Relaxed structures: P42/mnm MgF2(110) on I-42d AgAlSe2(101)

2 cells of MgF2(110) on 1 of AgAlSe2(101), with [001] along [010]; the film is strained by −1.3% and −4.3% in the plane and +0.8% along its normal. The learned potential PET-MAD placed the film on the substrate, for up to three pairs of terminations. DFT then relaxed up to 6 Å on each side of the interface, with the rest of the substrate held and the rest of the film rigid, and the same atoms of each slab alone.

The interface (8 Ag, 8 Al, 48 F, 24 Mg and 16 Se atoms), relaxed in r2SCAN+rVV10:
104
Lattice="5.9761 0 0 2.9881 6.2045 0 0 0 53.76" pbc="T T F"
Se 3.868 2.917 6.884
Ag 5.735 1.438 7.48
Ag 5.642 4.197 8.257
Se 1.631 0.427 8.744
Al 3.069 2.38 9.028
Se 7.713 4.245 9.807
Al 2.989 6.187 10.451
Se 4.474 1.778 10.906
Ag 5.976 3.775 11.752
Se 4.264 5.686 12.407
Ag 2.988 1.392 13.061
Se 7.47 3.408 13.907
Al 2.988 5.214 14.371
Se 4.7 0.92 15.025
Al 5.976 2.831 15.68
Se 4.482 4.637 16.144
Ag 2.988 0.448 16.989
Se 1.276 2.359 17.644
Ag 2.988 4.27 18.299
Se 4.482 0.082 19.144
Al 5.976 1.887 19.608
Se 4.7 3.798 20.263
Al 5.976 5.709 20.918
Se 1.494 1.311 21.381
Ag 3.093 3.255 22.317
Se 7.291 5.194 22.829
Ag 6.056 0.837 23.561
Se 4.611 2.898 24.471
Al 6.018 4.842 24.808
Se 1.694 0.414 25.608
Al 2.88 2.426 26.033
Se 7.702 4.484 26.455
F 3.57 2.086 27.693
F 6.691 1.982 27.983
F 2.263 0.025 29.012
F 5.133 0.043 29.034
F 5.092 3.831 29.046
Mg 6.704 4.916 29.024
Mg 5.159 1.934 29.058
Mg 2.15 1.916 29.21
Mg 3.683 5.12 29.213
F 2.28 3.803 29.391
F 3.713 1.871 30.407
F 6.62 1.871 30.486
F 3.719 5.14 31.145
F 6.661 5.057 31.083
F 2.209 0.739 32.445
Mg 6.674 1.947 32.44
Mg 3.698 1.953 32.412
F 2.202 3.177 32.382
F 5.181 3.183 32.406
Mg 5.203 5.065 32.435
Mg 8.167 5.057 32.408
F 5.175 0.727 32.468
F 3.698 5.055 33.729
F 6.686 5.055 33.729
F 3.698 1.946 34.405
F 6.686 1.946 34.405
F 2.204 0.072 35.705
F 5.192 0.072 35.705
Mg 2.204 1.95 35.701
Mg 5.192 1.95 35.701
F 2.204 3.828 35.697
F 5.192 3.828 35.697
Mg 3.698 5.052 35.701
Mg 6.687 5.052 35.701
F 3.698 1.953 36.997
F 6.686 1.953 36.997
F 3.698 5.048 37.672
F 6.686 5.048 37.672
F 2.204 0.726 38.965
F 5.192 0.726 38.965
Mg 3.699 1.95 38.969
Mg 6.687 1.95 38.969
F 2.204 3.174 38.973
F 5.192 3.174 38.973
Mg 5.192 5.052 38.969
Mg 8.18 5.052 38.969
F 3.698 5.055 40.265
F 6.686 5.055 40.265
F 3.698 1.946 40.941
F 6.686 1.946 40.941
Mg 2.204 1.951 42.197
Mg 5.192 1.951 42.197
F 2.203 3.827 42.248
F 5.191 3.827 42.248
F 2.204 0.076 42.266
F 5.192 0.076 42.266
Mg 3.698 5.052 42.301
Mg 6.686 5.052 42.301
F 3.698 1.96 43.509
F 6.686 1.96 43.509
F 3.698 5.038 44.286
F 6.686 5.038 44.286
Mg 3.7 1.949 45.406
Mg 6.688 1.949 45.406
F 2.205 0.764 45.629
F 5.193 0.764 45.629
F 2.206 3.129 45.67
F 5.194 3.129 45.67
Mg 5.193 5.05 45.718
Mg 8.181 5.05 45.718
F 3.699 5.066 46.883
F 6.687 5.066 46.883

The strained slab of P42/mnm MgF2(110) alone (48 F and 24 Mg atoms), relaxed in r2SCAN+rVV10:
72
Lattice="5.9761 0 0 2.9881 6.2045 0 0 0 33.6" pbc="T T F"
F 3.726 2.184 7.264
F 6.714 2.184 7.264
F 5.22 6.196 8.221
F 8.208 6.197 8.221
Mg 2.232 1.944 8.397
Mg 5.22 1.944 8.397
Mg 3.726 5.052 8.702
Mg 6.714 5.052 8.702
F 2.232 3.847 8.771
F 5.22 3.847 8.771
F 3.726 1.76 9.821
F 6.714 1.76 9.821
F 3.726 5.184 10.609
F 6.714 5.184 10.609
Mg 3.726 1.954 11.807
Mg 6.714 1.954 11.807
F 2.232 3.2 11.771
F 5.22 3.2 11.771
F 2.232 0.752 11.942
F 5.22 0.752 11.942
Mg 5.22 5.082 11.912
Mg 8.208 5.082 11.912
F 3.726 5.057 13.175
F 6.714 5.057 13.175
F 3.726 1.949 13.85
F 6.714 1.949 13.85
Mg 2.232 1.952 15.146
Mg 5.22 1.952 15.146
F 2.232 3.83 15.142
F 5.22 3.83 15.142
Mg 3.726 5.054 15.146
Mg 6.714 5.054 15.146
F 2.232 0.074 15.15
F 5.22 0.074 15.15
F 3.726 1.955 16.443
F 6.714 1.955 16.443
F 3.726 5.051 17.118
F 6.714 5.051 17.118
F 2.232 0.728 18.41
F 5.22 0.728 18.41
Mg 3.726 1.952 18.414
Mg 6.714 1.952 18.414
F 2.232 3.176 18.418
F 5.22 3.176 18.418
Mg 5.22 5.054 18.414
Mg 8.208 5.054 18.414
F 3.726 5.057 19.711
F 6.714 5.057 19.711
F 3.726 1.949 20.386
F 6.714 1.949 20.386
Mg 2.232 1.954 21.642
Mg 5.22 1.954 21.642
F 2.231 0.078 21.712
F 5.219 0.078 21.712
F 2.231 3.829 21.694
F 5.219 3.829 21.694
Mg 3.725 5.054 21.747
Mg 6.713 5.054 21.747
F 3.726 1.962 22.954
F 6.714 1.962 22.954
F 3.726 5.04 23.731
F 6.714 5.04 23.731
Mg 3.727 1.951 24.851
Mg 6.715 1.951 24.851
F 2.233 0.766 25.075
F 5.221 0.766 25.075
F 2.233 3.131 25.115
F 5.221 3.131 25.115
Mg 5.221 5.052 25.163
Mg 8.209 5.052 25.163
F 3.727 5.069 26.328
F 6.715 5.069 26.328

The interface (8 Ag, 8 Al, 48 F, 24 Mg and 16 Se atoms), relaxed in r2SCAN+rVV10:
104
Lattice="5.9761 0 0 2.9881 6.2045 0 0 0 53.76" pbc="T T F"
Se 1.581 0.528 6.881
Se 7.633 4.367 7.705
Al 2.615 2.254 7.989
Al 3.016 6.144 8.541
Se 4.627 1.885 9.128
Ag 6.149 3.979 9.834
Se 4.255 5.691 10.56
Ag 3 1.404 11.147
Se 7.47 3.408 12.051
Al 2.988 5.214 12.514
Se 4.7 0.92 13.169
Al 5.976 2.831 13.824
Se 4.482 4.637 14.288
Ag 2.988 0.448 15.133
Se 1.276 2.359 15.788
Ag 2.988 4.27 16.443
Se 4.482 0.082 17.288
Al 5.976 1.887 17.752
Se 4.7 3.798 18.407
Al 5.976 5.709 19.061
Se 1.494 1.311 19.525
Ag 2.988 3.326 20.371
Se 7.252 5.237 21.025
Ag 6.054 0.868 21.708
Se 4.526 2.893 22.503
Al 5.991 4.725 22.986
Se 1.714 0.416 23.717
Al 3.047 2.339 24.309
Se 7.653 4.288 24.655
Ag 5.915 0.317 25.645
Ag 5.821 3.316 26.048
Se 3.915 1.786 26.428
F 6.287 5.078 27.825
F 3.326 5.204 27.795
F 1.823 3.212 29
Mg 4.806 5.13 29.044
Mg 7.801 5.12 29.014
F 1.819 0.826 29.102
F 4.846 0.809 29.208
Mg 3.337 2.018 29.154
F 4.838 3.231 29.163
Mg 6.318 2.027 29.302
F 3.315 5.096 30.41
F 6.318 5.11 30.417
F 3.311 2.048 31.131
F 6.331 2.051 31.195
F 1.834 0.156 32.42
F 4.819 0.16 32.422
F 4.818 3.913 32.437
F 7.811 3.914 32.447
Mg 3.325 5.137 32.4
Mg 6.316 5.133 32.401
Mg 1.844 2.036 32.478
Mg 4.811 2.037 32.46
F 3.328 2.037 33.745
F 6.316 2.037 33.745
F 3.328 5.133 34.42
F 6.316 5.133 34.42
F 1.834 0.81 35.713
F 4.822 0.81 35.713
Mg 3.328 2.034 35.717
Mg 6.316 2.034 35.717
F 1.834 3.258 35.721
F 4.822 3.258 35.721
Mg 4.822 5.136 35.717
Mg 7.81 5.136 35.717
F 3.328 5.139 37.013
F 6.316 5.139 37.013
F 3.328 2.03 37.688
F 6.316 2.03 37.688
F 1.834 0.156 38.989
F 4.822 0.156 38.989
Mg 1.834 2.034 38.985
Mg 4.822 2.034 38.985
F 4.822 3.912 38.981
F 7.81 3.912 38.981
Mg 3.328 5.136 38.985
Mg 6.316 5.136 38.985
F 3.328 2.037 40.281
F 6.316 2.037 40.281
F 3.328 5.133 40.956
F 6.316 5.133 40.956
Mg 4.822 5.138 42.212
Mg 7.81 5.138 42.212
F 1.833 0.808 42.264
F 4.821 0.808 42.264
Mg 3.327 2.034 42.317
Mg 6.315 2.034 42.317
F 1.833 3.262 42.282
F 4.822 3.262 42.282
F 3.328 5.146 43.525
F 6.316 5.146 43.525
F 3.328 2.02 44.302
F 6.316 2.02 44.302
Mg 3.329 5.136 45.422
Mg 6.317 5.136 45.422
F 4.823 3.95 45.645
F 7.811 3.95 45.645
F 1.835 0.111 45.685
F 4.823 0.111 45.685
Mg 1.835 2.031 45.733
Mg 4.823 2.031 45.733
F 3.329 2.048 46.899
F 6.317 2.048 46.899
